Relaxed structures: Im-3m Mo(110) on R3m InGaZnO4(11-20)

14 cells of Mo(110) on 2 of InGaZnO4(11-20), with [1-10] along [1-10-1]; the film is strained by +2.1% and −1.9% in the plane and +0.0% along its normal. The learned potential PET-MAD placed the film on the substrate, for up to three pairs of terminations. DFT then relaxed up to 6 Å on each side of the interface, with the rest of the substrate held and the rest of the film rigid, and the same atoms of each slab alone.

The strained slab of Im-3m Mo(110) alone (Mo84), relaxed in r2SCAN+rVV10:
84
Lattice="1.911 8.5737 0 -11.4659 0 0 0 0 24" pbc="T T F"
Mo -1.051 0.212 6.513
Mo -4.19 0.824 6.513
Mo -7.33 1.437 6.513
Mo -10.469 2.05 6.513
Mo -2.142 2.663 6.513
Mo -5.282 3.274 6.513
Mo -8.422 3.886 6.513
Mo -0.095 4.499 6.513
Mo -3.235 5.112 6.513
Mo -6.375 5.724 6.513
Mo -9.514 6.336 6.513
Mo -1.187 6.948 6.513
Mo -4.327 7.561 6.513
Mo -7.466 8.174 6.513
Mo -2.62 0.519 8.648
Mo -5.759 1.131 8.647
Mo -8.899 1.744 8.647
Mo -0.573 2.356 8.647
Mo -3.712 2.969 8.648
Mo -6.851 3.581 8.648
Mo -9.991 4.193 8.647
Mo -1.665 4.806 8.647
Mo -4.804 5.418 8.648
Mo -7.944 6.03 8.647
Mo 0.383 6.643 8.647
Mo -2.757 7.255 8.647
Mo -5.896 7.868 8.647
Mo -9.036 8.48 8.647
Mo -1.051 0.212 10.876
Mo -4.19 0.825 10.876
Mo -7.33 1.437 10.876
Mo -10.469 2.05 10.876
Mo -2.143 2.662 10.876
Mo -5.282 3.275 10.876
Mo -8.422 3.887 10.876
Mo -0.096 4.499 10.876
Mo -3.235 5.112 10.876
Mo -6.374 5.724 10.876
Mo -9.514 6.337 10.876
Mo -1.187 6.949 10.876
Mo -4.327 7.561 10.876
Mo -7.466 8.174 10.876
Mo -2.621 0.519 13.107
Mo -5.761 1.131 13.107
Mo -8.9 1.744 13.107
Mo -0.574 2.356 13.107
Mo -3.713 2.968 13.107
Mo -6.853 3.581 13.107
Mo -9.992 4.193 13.107
Mo -1.666 4.806 13.107
Mo -4.805 5.418 13.107
Mo -7.945 6.03 13.107
Mo 0.382 6.643 13.107
Mo -2.758 7.255 13.107
Mo -5.897 7.868 13.107
Mo -9.037 8.48 13.107
Mo -1.049 0.212 15.328
Mo -4.188 0.824 15.328
Mo -7.328 1.437 15.328
Mo -10.467 2.049 15.328
Mo -2.141 2.662 15.328
Mo -5.28 3.274 15.328
Mo -8.42 3.886 15.328
Mo -0.093 4.499 15.328
Mo -3.233 5.111 15.328
Mo -6.372 5.724 15.328
Mo -9.512 6.336 15.328
Mo -1.185 6.949 15.328
Mo -4.325 7.561 15.328
Mo -7.464 8.173 15.328
Mo -2.618 0.515 17.457
Mo -5.758 1.127 17.457
Mo -8.897 1.74 17.457
Mo -0.571 2.352 17.457
Mo -3.71 2.965 17.457
Mo -6.85 3.577 17.457
Mo -9.989 4.189 17.457
Mo -1.663 4.802 17.457
Mo -4.802 5.414 17.457
Mo -7.942 6.027 17.457
Mo 0.385 6.639 17.457
Mo -2.755 7.252 17.457
Mo -5.894 7.864 17.457
Mo -9.034 8.476 17.457
